Relaxed point defects in Cu3GeS4 (I-42m)

Each is one defect in a periodic cell, named by the atoms that it adds and removes. Nearby atoms may have rearranged, and its site needn't be the most stable one. Unless it was free, the lattice is the bulk crystal's, which may come from another functional.

One Cu vacancy (Cu17Ge6S24), relaxed in r2SCAN:
47
Lattice="2.6146 -7.8437 -5.2531 2.6146 7.8437 -5.2531 7.8437 -2.6146 5.2531" pbc="T T T"
Cu 5.206 -2.597 -7.911
S 3.941 -3.93 -6.571
S 6.527 -1.295 -6.583
S 3.932 1.299 -6.579
Cu 2.615 -2.624 -5.256
Cu 7.855 -2.606 -5.266
Ge 5.226 -0.002 -5.263
Cu 2.615 2.616 -5.254
Ge 5.208 -5.245 -5.22
Cu 7.846 2.618 -5.246
S 3.917 -6.539 -3.983
S 6.541 -3.918 -3.95
S 11.767 -3.921 -3.977
S 3.928 -1.293 -3.936
S 9.166 -1.286 -3.947
S 6.523 1.293 -3.936
S 3.937 3.932 -3.944
Cu 5.213 -7.817 -2.663
Cu 2.64 -5.246 -2.663
Cu 10.477 -2.634 -2.662
Cu 7.838 -5.231 -2.629
Cu 5.229 -2.622 -2.631
Cu 2.593 -0.021 -2.593
Cu 7.851 -0.002 -2.625
Cu 5.225 2.618 -2.623
S 9.154 -9.154 -1.276
S 6.532 -6.539 -1.316
S 3.918 -3.925 -1.317
S 9.144 -3.908 -1.32
S 1.302 -1.306 -1.276
S 6.546 -1.32 -1.313
S 3.908 1.321 -1.311
S 9.135 1.319 -1.31
S 6.552 3.903 -1.314
Ge 7.866 -7.857 -0.04
Ge 2.595 -2.597 -0.04
Ge 7.846 -2.618 0.007
Cu 5.215 -0.005 0.004
Ge 7.861 2.63 0.042
S 9.134 -6.543 1.315
S 6.546 -3.913 1.328
S 3.908 -1.332 1.316
S 9.141 -1.317 1.323
S 6.537 1.302 1.318
Cu 7.868 -5.214 2.655
Cu 5.247 -2.588 2.656
Cu 7.82 -0.017 2.658
